Relaxed structures: P-3m1 MgBr2(0001) on Fm-3m CaO(100)

7 cells of MgBr2(0001) on 8 of CaO(100), with [1-100] along [011]; the film is strained by +2.4% and +1.3% in the plane and −0.7% along its normal. The learned potential PET-MAD placed the film on the substrate, for up to three pairs of terminations. DFT then relaxed up to 6 Å on each side of the interface, with the rest of the substrate held and the rest of the film rigid, and the same atoms of each slab alone.

The strained slab of P-3m1 MgBr2(0001) alone (42 Br and 21 Mg atoms), relaxed in r2SCAN+rVV10:
63
Lattice="-6.7783 0 0 -3.3892 -13.5567 0 0 0 28.8" pbc="T T F"
Br -6.84 -11.909 6.737
Br -3.452 -9.973 6.738
Br -6.841 -8.036 6.737
Br -3.452 -6.1 6.737
Br -6.841 -4.162 6.738
Br -3.45 -2.226 6.737
Br -6.842 -0.289 6.737
Mg -4.583 -11.906 8.218
Mg -7.971 -9.97 8.219
Mg -4.583 -8.033 8.218
Mg -7.972 -6.096 8.218
Mg -4.582 -4.159 8.217
Mg -1.194 -2.222 8.218
Mg -4.583 -0.286 8.217
Br -9.101 -11.909 9.689
Br -5.712 -9.972 9.691
Br -2.323 -8.036 9.689
Br -5.712 -6.098 9.689
Br -2.322 -4.162 9.69
Br -5.712 -2.226 9.689
Br -2.323 -0.289 9.689
Br -6.852 -11.911 12.927
Br -3.463 -9.974 12.927
Br -6.852 -8.037 12.927
Br -3.463 -6.101 12.927
Br -6.852 -4.164 12.927
Br -3.463 -2.227 12.927
Br -0.074 -0.291 12.927
Mg -4.592 -11.91 14.403
Mg -7.981 -9.974 14.403
Mg -4.592 -8.037 14.403
Mg -7.981 -6.101 14.403
Mg -4.592 -4.164 14.403
Mg -1.203 -2.227 14.403
Mg -4.592 -0.29 14.403
Br -9.111 -11.911 15.876
Br -5.722 -9.974 15.876
Br -2.332 -8.037 15.876
Br -5.722 -6.101 15.876
Br -2.332 -4.164 15.876
Br -5.722 -2.227 15.876
Br -2.332 -0.291 15.876
Br -6.857 -11.915 19.108
Br -3.468 -9.979 19.108
Br -6.857 -8.042 19.108
Br -3.468 -6.105 19.108
Br -6.857 -4.169 19.108
Br -3.468 -2.232 19.108
Br -0.079 -0.295 19.108
Mg -4.601 -11.916 20.581
Mg -7.99 -9.979 20.581
Mg -4.601 -8.043 20.581
Mg -7.99 -6.106 20.581
Mg -4.601 -4.169 20.581
Mg -1.212 -2.232 20.581
Mg -4.601 -0.296 20.581
Br -9.117 -11.915 22.063
Br -5.728 -9.978 22.063
Br -2.339 -8.042 22.063
Br -5.728 -6.105 22.063
Br -2.339 -4.168 22.063
Br -5.728 -2.232 22.063
Br -2.339 -0.295 22.063
